Relaxed structures from a DFT study of interstitial Ti at the 30° Shockley partial in Si (Fd-3m)

They can include metastable forms and reference structures, such as a clean host or a free molecule. Learned potentials proposed many of the starting structures, and made any amorphous part.

The defect in the dipole's cell (Si576Ti, charge -2, net moment 2 μB), relaxed in r2SCAN:
577
Lattice="20.5541 -18.8822 0.9265 19.5229 18.8822 -0.7957 0 0 15.3992" pbc="T T T"
Si 11.999 9.027 -0.311
Si 27.564 9.824 -0.268
Si 16.496 5.889 -0.156
Si 25.376 6.672 -0.185
Si 25.358 9.021 -0.189
Si 14.236 9.811 -0.198
Si 14.267 12.178 -0.172
Si 16.547 3.533 -0.091
Si 23.166 5.884 -0.136
Si 18.72 6.67 -0.13
Si 18.705 9.026 -0.141
Si 20.928 9.809 -0.138
Si 20.938 12.166 -0.105
Si 16.506 12.953 -0.108
Si 23.158 12.951 -0.132
Si 23.195 15.307 -0.063
Si 16.568 15.312 -0.032
Si 18.807 16.107 -0.011
Si 12.382 -0.414 0.144
Si 14.552 0.389 0.07
Si 21.117 0.387 0.051
Si 12.426 -2.781 0.269
Si 25.718 -2.722 0.307
Si 28.108 -6.669 0.409
Si 10.287 -6.035 0.436
Si 10.287 -3.726 0.439
Si 30.346 -3.458 0.443
Si 30.334 -5.843 0.526
Si 8.047 -6.726 0.555
Si 5.879 -2.773 0.673
Si 32.609 -2.724 0.847
Si 5.954 -0.392 0.851
Si 3.79 0.411 0.943
Si 39.551 -0.406 1.069
Si 37.359 0.397 1.122
Si 4.067 2.766 1.164
Si 6.336 3.531 1.246
Si 32.818 -0.379 1.284
Si 6.381 5.896 1.322
Si 33.109 3.608 1.43
Si 33.13 5.947 1.476
Si 8.633 6.646 1.522
Si 30.899 2.872 1.642
Si 28.696 6.715 1.601
Si 28.686 9.054 1.627
Si 10.882 9.839 1.586
Si 9.189 -0.624 1.72
Si 10.952 2.691 1.68
Si 13.135 5.878 1.681
Si 26.498 5.898 1.727
Si 15.359 9.031 1.737
Si 24.25 9.802 1.745
Si 24.341 2.749 1.838
Si 13.175 3.516 1.762
Si 26.54 3.545 1.774
Si 19.836 5.883 1.802
Si 15.365 6.669 1.755
Si 22.053 6.668 1.79
Si 22.034 9.02 1.782
Si 17.59 9.811 1.783
Si 17.611 12.171 1.817
Si 24.253 12.15 1.774
Si 19.839 12.955 1.832
Si 28.827 -0.382 1.93
Si 24.472 0.396 1.927
Si 17.674 2.744 1.855
Si 19.89 3.528 1.857
Si 19.893 15.312 1.906
Si 22.116 16.108 1.887
Si 15.597 -0.402 2.041
Si 22.268 -0.4 1.967
Si 11.25 0.366 2.042
Si 17.801 0.391 1.999
Si 17.963 -16.115 2.095
Si 20.189 -15.319 2.079
Si 20.173 -3.537 2.113
Si 15.726 -2.755 2.13
Si 22.388 -2.753 2.118
Si 20.241 -12.961 2.151
Si 15.82 -12.158 2.203
Si 22.471 -12.177 2.168
Si 15.822 -9.809 2.229
Si 22.489 -9.817 2.197
Si 18.038 -9.027 2.193
Si 24.723 -9.04 2.246
Si 18.017 -6.674 2.181
Si 24.713 -6.678 2.22
Si 13.57 -5.908 2.244
Si 20.234 -5.891 2.17
Si 13.529 -3.555 2.195
Si 26.916 -3.537 2.224
Si 11.385 -9.066 2.346
Si 26.947 -5.898 2.3
Si 9.172 -2.884 2.33
Si 29.136 -2.708 2.292
Si 30.885 0.613 2.257
Si 29.209 -9.857 2.407
Si 11.374 -6.727 2.371
Si 31.458 -6.662 2.475
Si 6.942 -5.956 2.5
Si 6.963 -3.617 2.548
Si 33.705 -5.907 2.67
Si 33.759 -3.543 2.746
Si 7.258 0.366 2.701
Si 36.022 -2.776 2.826
Si 2.718 -0.405 2.862
Si 0.527 0.4 2.914
Si 36.288 -0.419 3.041
Si 34.122 0.382 3.131
Si 7.481 2.707 3.155
Si 34.195 2.764 3.305
Si 32.023 6.716 3.42
Si 9.753 3.432 3.538
Si 29.785 3.714 3.534
Si 9.756 5.822 3.479
Si 29.783 6.023 3.537
Si 11.994 9.029 3.538
Si 11.99 6.649 3.58
Si 27.579 9.81 3.581
Si 14.315 2.733 3.726
Si 27.644 2.77 3.7
Si 16.491 5.884 3.695
Si 23.174 5.888 3.711
Si 18.716 6.667 3.72
Si 25.386 6.678 3.66
Si 18.705 9.025 3.709
Si 25.364 9.027 3.658
Si 14.232 9.814 3.652
Si 20.928 9.81 3.712
Si 14.255 12.183 3.681
Si 20.946 12.167 3.744
Si 16.497 12.954 3.745
Si 23.168 12.953 3.717
Si 27.692 0.402 3.826
Si 21.018 2.744 3.789
Si 16.54 3.526 3.761
Si 23.225 3.535 3.76
Si 16.556 15.313 3.825
Si 23.218 15.31 3.783
Si 18.793 16.107 3.845
Si 18.952 -0.396 3.915
Si 25.52 -0.398 3.897
Si 21.155 0.391 3.89
Si 21.276 -16.114 3.997
Si 16.88 -15.315 4.043
Si 23.519 -15.32 4.023
Si 19.053 -2.75 4.027
Si 14.443 0.385 3.95
Si 16.917 -12.958 4.11
Si 23.578 -12.96 4.097
Si 19.137 -12.172 4.085
Si 19.146 -9.815 4.114
Si 21.37 -9.033 4.118
Si 21.352 -6.677 4.103
Si 16.901 -5.893 4.105
Si 23.58 -5.899 4.131
Si 16.847 -3.541 4.054
Si 23.525 -3.544 4.06
Si 12.418 -2.777 4.126
Si 25.746 -2.746 4.101
Si 12.231 -0.432 4.05
Si 25.821 -12.186 4.164
Si 12.506 -9.835 4.242
Si 25.848 -9.819 4.185
Si 14.712 -9.031 4.163
Si 14.692 -6.682 4.156
Si 28.09 -9.041 4.301
Si 28.096 -6.663 4.254
Si 10.244 -5.915 4.293
Si 10.227 -3.553 4.303
Si 30.35 -3.453 4.284
Si 8.045 -6.726 4.407
Si 30.334 -5.841 4.359
Si 5.921 -2.792 4.517
Si 6.134 -0.429 4.64
Si 32.634 -2.738 4.663
Si 3.926 0.393 4.748
Si 30.93 0.608 4.711
Si 32.981 -0.405 5.027
Si 39.492 -0.406 4.959
Si 37.298 0.396 5.024
Si 4.086 2.758 5.004
Si 6.349 3.522 5.08
Si 6.388 5.891 5.163
Si 33.128 3.611 5.25
Si 33.137 5.949 5.321
Si 30.927 2.862 5.365
Si 8.635 6.647 5.364
Si 10.876 9.844 5.435
Si 10.924 2.678 5.545
Si 13.125 5.868 5.533
Si 28.691 6.722 5.499
Si 28.685 9.058 5.501
Si 13.159 3.501 5.616
Si 26.53 3.553 5.622
Si 19.839 5.883 5.649
Si 26.492 5.904 5.582
Si 15.359 6.661 5.605
Si 22.055 6.668 5.636
Si 15.355 9.024 5.584
Si 22.034 9.019 5.631
Si 17.588 9.806 5.631
Si 24.249 9.799 5.595
Si 24.25 12.147 5.629
Si 28.976 -0.356 5.682
Si 17.679 2.745 5.702
Si 24.333 2.753 5.691
Si 19.894 3.529 5.704
Si 17.612 12.165 5.662
Si 19.841 12.953 5.677
Si 19.898 15.31 5.748
Si 22.126 16.109 5.728
Si 15.63 -0.403 5.847
Si 22.24 -0.4 5.845
Si 17.826 0.393 5.821
Si 24.433 0.401 5.811
Si 20.181 -15.318 5.936
Si 17.952 -16.116 5.954
Si 20.236 -12.96 6.004
Si 15.824 -12.156 6.049
Si 22.466 -12.172 6.022
Si 22.488 -9.812 6.047
Si 18.037 -9.026 6.043
Si 18.01 -6.674 6.032
Si 20.225 -5.891 6.018
Si 13.534 -3.559 6.043
Si 20.171 -3.538 5.962
Si 26.928 -3.517 6.049
Si 15.73 -2.756 5.971
Si 22.386 -2.751 5.963
Si 11.095 0.347 5.991
Si 15.822 -9.807 6.079
Si 24.722 -9.032 6.097
Si 24.715 -6.669 6.073
Si 13.576 -5.911 6.086
Si 26.952 -5.882 6.15
Si 29.159 -2.686 6.131
Si 11.385 -9.068 6.172
Si 11.379 -6.731 6.173
Si 29.204 -9.853 6.253
Si 31.442 -6.656 6.329
Si 9.146 -2.872 6.309
Si 6.936 -5.959 6.355
Si 6.946 -3.622 6.428
Si 33.69 -5.9 6.525
Si 33.735 -3.532 6.607
Si 35.997 -2.767 6.681
Si 2.779 -0.404 6.659
Si 0.585 0.399 6.724
Si 7.094 0.395 6.655
Si 36.15 -0.402 6.935
Si 9.145 -0.619 6.965
Si 33.94 0.418 7.042
Si 7.452 2.726 7.024
Si 34.154 2.781 7.163
Si 9.749 5.829 7.329
Si 32.026 6.716 7.268
Si 9.737 3.442 7.393
Si 29.842 3.545 7.369
Si 29.826 5.906 7.379
Si 11.986 6.651 7.43
Si 11.992 9.029 7.385
Si 27.564 9.824 7.432
Si 27.646 2.775 7.54
Si 16.495 5.889 7.544
Si 25.375 6.674 7.513
Si 25.359 9.022 7.51
Si 14.232 9.809 7.497
Si 14.256 12.176 7.523
Si 27.833 0.434 7.615
Si 14.329 2.735 7.572
Si 21.011 2.742 7.641
Si 16.547 3.533 7.609
Si 23.217 3.536 7.612
Si 23.165 5.887 7.562
Si 18.721 6.669 7.57
Si 18.704 9.025 7.559
Si 20.927 9.809 7.562
Si 20.939 12.165 7.595
Si 16.499 12.952 7.587
Si 23.158 12.95 7.568
Si 23.196 15.306 7.638
Si 25.62 -0.372 7.711
Si 16.559 15.312 7.663
Si 18.802 16.107 7.687
Si 21.29 -16.114 7.84
Si 12.382 -0.413 7.844
Si 18.912 -0.399 7.776
Si 14.553 0.389 7.77
Si 21.116 0.389 7.753
Si 16.857 -15.319 7.898
Si 23.531 -15.321 7.863
Si 23.583 -12.961 7.94
Si 19.13 -12.174 7.937
Si 21.345 -6.674 7.947
Si 16.838 -3.54 7.904
Si 23.515 -3.539 7.908
Si 19.044 -2.752 7.875
Si 25.733 -2.723 7.901
Si 16.907 -12.961 7.962
Si 25.826 -12.189 8.008
Si 19.143 -9.817 7.963
Si 25.846 -9.819 8.032
Si 14.706 -9.035 8.014
Si 21.366 -9.031 7.967
Si 14.682 -6.685 8.009
Si 16.892 -5.893 7.957
Si 23.569 -5.895 7.976
Si 12.426 -2.78 7.969
Si 12.492 -9.82 8.092
Si 28.085 -9.038 8.148
Si 28.091 -6.658 8.104
Si 10.288 -6.035 8.136
Si 10.287 -3.726 8.139
Si 30.329 -3.446 8.143
Si 30.32 -5.833 8.217
Si 8.048 -6.726 8.255
Si 5.88 -2.773 8.374
Si 32.596 -2.719 8.528
Si 5.955 -0.392 8.552
Si 3.79 0.411 8.643
Si 39.549 -0.407 8.769
Si 37.357 0.396 8.821
Si 4.067 2.766 8.864
Si 6.335 3.532 8.946
Si 32.809 -0.378 8.979
Si 6.38 5.898 9.02
Si 33.106 3.606 9.128
Si 33.129 5.945 9.175
Si 8.632 6.645 9.218
Si 30.896 2.87 9.341
Si 28.695 6.716 9.301
Si 28.686 9.055 9.327
Si 10.88 9.844 9.285
Si 9.189 -0.624 9.421
Si 10.951 2.694 9.379
Si 13.134 5.881 9.38
Si 26.497 5.9 9.426
Si 15.354 9.032 9.436
Si 24.25 9.801 9.445
Si 24.338 2.752 9.534
Si 13.174 3.518 9.461
Si 26.537 3.549 9.473
Si 19.837 5.882 9.502
Si 15.365 6.67 9.455
Si 22.054 6.667 9.49
Si 22.034 9.019 9.482
Si 17.587 9.811 9.481
Si 24.254 12.149 9.474
Si 17.604 12.17 9.515
Si 19.835 12.954 9.529
Si 28.796 -0.364 9.627
Si 24.469 0.401 9.626
Si 17.674 2.744 9.555
Si 19.891 3.528 9.557
Si 19.888 15.312 9.604
Si 22.114 16.108 9.586
Si 15.597 -0.402 9.741
Si 22.266 -0.399 9.668
Si 11.25 0.368 9.742
Si 17.802 0.392 9.699
Si 17.962 -16.117 9.794
Si 20.188 -15.319 9.778
Si 20.169 -3.536 9.806
Si 26.833 -3.504 9.846
Si 15.727 -2.755 9.829
Si 22.383 -2.752 9.811
Si 20.24 -12.962 9.85
Si 15.819 -12.159 9.902
Si 22.469 -12.177 9.867
Si 15.821 -9.81 9.928
Si 22.483 -9.817 9.893
Si 18.037 -9.027 9.892
Si 24.713 -9.033 9.941
Si 18.014 -6.674 9.879
Si 24.682 -6.671 9.92
Si 13.572 -5.907 9.944
Si 20.229 -5.89 9.867
Si 13.529 -3.555 9.895
Si 30.872 0.608 9.949
Si 11.386 -9.065 10.046
Si 26.905 -5.911 9.98
Si 9.173 -2.884 10.031
Si 29.146 -2.668 9.988
Si 29.211 -9.856 10.088
Si 11.376 -6.727 10.072
Si 31.444 -6.656 10.173
Si 6.942 -5.956 10.2
Si 6.964 -3.617 10.249
Si 33.695 -5.911 10.367
Si 33.741 -3.548 10.434
Si 7.259 0.367 10.401
Si 36.01 -2.776 10.521
Si 2.717 -0.405 10.561
Si 0.525 0.399 10.613
Si 36.281 -0.419 10.738
Si 34.116 0.384 10.826
Si 7.482 2.708 10.854
Si 34.194 2.765 11.003
Si 32.023 6.715 11.12
Si 9.753 3.435 11.238
Si 29.782 3.714 11.233
Si 9.757 5.826 11.177
Si 29.782 6.023 11.237
Si 11.993 9.033 11.237
Si 11.99 6.653 11.28
Si 27.579 9.81 11.281
Si 14.315 2.735 11.425
Si 27.639 2.773 11.4
Si 16.49 5.885 11.395
Si 23.175 5.886 11.411
Si 18.716 6.667 11.42
Si 25.386 6.676 11.361
Si 18.703 9.025 11.408
Si 25.365 9.026 11.359
Si 14.231 9.815 11.351
Si 20.927 9.809 11.411
Si 14.25 12.184 11.381
Si 20.944 12.166 11.442
Si 16.492 12.954 11.444
Si 23.166 12.952 11.415
Si 27.686 0.411 11.533
Si 21.019 2.744 11.49
Si 16.54 3.527 11.461
Si 23.226 3.534 11.46
Si 16.547 15.314 11.522
Si 23.216 15.31 11.482
Si 18.787 16.107 11.542
Si 18.952 -0.397 11.615
Si 25.519 -0.394 11.589
Si 14.443 0.386 11.65
Si 21.155 0.391 11.591
Si 21.275 -16.115 11.696
Si 16.879 -15.315 11.742
Si 23.518 -15.321 11.722
Si 23.508 -3.55 11.75
Si 19.053 -2.75 11.724
Si 12.231 -0.43 11.75
Si 16.916 -12.958 11.809
Si 23.576 -12.961 11.796
Si 19.136 -12.172 11.784
Si 19.145 -9.816 11.813
Si 21.368 -9.033 11.817
Si 21.344 -6.677 11.802
Si 16.903 -5.893 11.806
Si 23.565 -5.9 11.834
Si 16.848 -3.541 11.753
Si 12.42 -2.776 11.826
Si 25.7 -2.731 11.804
Si 25.819 -12.189 11.864
Si 12.507 -9.835 11.942
Si 25.828 -9.82 11.88
Si 14.713 -9.031 11.863
Si 14.694 -6.682 11.857
Ti 28.065 -4.285 11.9
Si 28.087 -9.102 12.003
Si 28.095 -6.757 11.953
Si 10.245 -5.915 11.993
Si 10.229 -3.553 12.003
Si 30.419 -3.411 11.99
Si 8.046 -6.726 12.107
Si 30.363 -5.854 12.086
Si 5.92 -2.791 12.216
Si 6.134 -0.429 12.339
Si 32.673 -2.723 12.379
Si 3.926 0.393 12.447
Si 30.922 0.609 12.399
Si 32.978 -0.388 12.731
Si 39.489 -0.406 12.658
Si 37.295 0.396 12.722
Si 4.086 2.758 12.703
Si 6.35 3.522 12.78
Si 33.127 3.611 12.949
Si 6.39 5.891 12.863
Si 33.137 5.949 13.021
Si 30.926 2.86 13.062
Si 8.638 6.643 13.068
Si 10.886 9.843 13.142
Si 10.924 2.679 13.245
Si 13.125 5.87 13.233
Si 28.691 6.72 13.2
Si 28.685 9.057 13.202
Si 13.159 3.503 13.315
Si 26.531 3.549 13.326
Si 19.839 5.883 13.35
Si 26.492 5.901 13.284
Si 15.358 6.663 13.305
Si 22.055 6.666 13.336
Si 15.355 9.026 13.285
Si 22.033 9.018 13.33
Si 17.588 9.807 13.331
Si 24.249 9.799 13.295
Si 24.248 12.147 13.328
Si 28.977 -0.362 13.377
Si 17.679 2.745 13.401
Si 24.333 2.748 13.393
Si 19.894 3.529 13.404
Si 17.61 12.166 13.361
Si 19.84 12.954 13.376
Si 19.896 15.311 13.446
Si 22.124 16.109 13.426
Si 15.63 -0.403 13.547
Si 22.243 -0.402 13.544
Si 17.825 0.393 13.521
Si 24.437 0.394 13.511
Si 20.18 -15.318 13.635
Si 17.951 -16.116 13.653
Si 20.236 -12.96 13.703
Si 15.824 -12.156 13.748
Si 22.467 -12.171 13.721
Si 22.488 -9.812 13.746
Si 18.039 -9.026 13.743
Si 18.013 -6.674 13.734
Si 20.229 -5.891 13.722
Si 13.537 -3.558 13.744
Si 20.169 -3.537 13.662
Si 15.733 -2.756 13.672
Si 22.384 -2.755 13.659
Si 11.096 0.348 13.691
Si 15.823 -9.807 13.779
Si 24.722 -9.029 13.799
Si 24.716 -6.665 13.763
Si 13.577 -5.91 13.787
Si 26.866 -3.474 13.846
Si 11.386 -9.069 13.872
Si 11.38 -6.732 13.873
Si 26.952 -5.906 13.882
Si 29.162 -2.673 13.882
Si 29.218 -9.859 13.967
Si 31.453 -6.659 14.043
Si 9.146 -2.872 14.008
Si 6.935 -5.959 14.054
Si 6.946 -3.622 14.127
Si 33.697 -5.904 14.234
Si 33.747 -3.538 14.327
Si 36.003 -2.766 14.387
Si 2.778 -0.403 14.358
Si 0.584 0.4 14.423
Si 7.094 0.395 14.354
Si 36.15 -0.401 14.636
Si 9.146 -0.619 14.664
Si 33.942 0.423 14.747
Si 7.452 2.725 14.724
Si 34.155 2.785 14.863
Si 9.751 5.827 15.034
Si 32.026 6.715 14.968
Si 9.738 3.441 15.094
Si 29.843 3.541 15.068
Si 29.827 5.903 15.079
Si 11.988 6.649 15.132
Si 27.65 2.765 15.243
Si 27.849 0.419 15.32
Si 14.328 2.735 15.271
Si 21.012 2.741 15.341
Si 23.219 3.532 15.313
Si 25.629 -0.377 15.411
Si 21.29 -16.114 15.539
Si 18.913 -0.399 15.476
Si 16.859 -15.317 15.597
Si 23.531 -15.322 15.562
Si 23.585 -12.962 15.64
Si 19.131 -12.173 15.636
Si 16.841 -3.54 15.606
Si 23.507 -3.541 15.605
Si 19.047 -2.752 15.578
Si 16.908 -12.959 15.661
Si 25.828 -12.19 15.708
Si 19.147 -9.816 15.664
Si 25.852 -9.821 15.731
Si 14.707 -9.035 15.714
Si 21.371 -9.032 15.669
Si 14.684 -6.685 15.71
Si 21.356 -6.674 15.651
Si 16.894 -5.893 15.659
Si 23.585 -5.897 15.678
Si 12.492 -9.82 15.792
Si 28.093 -9.045 15.858
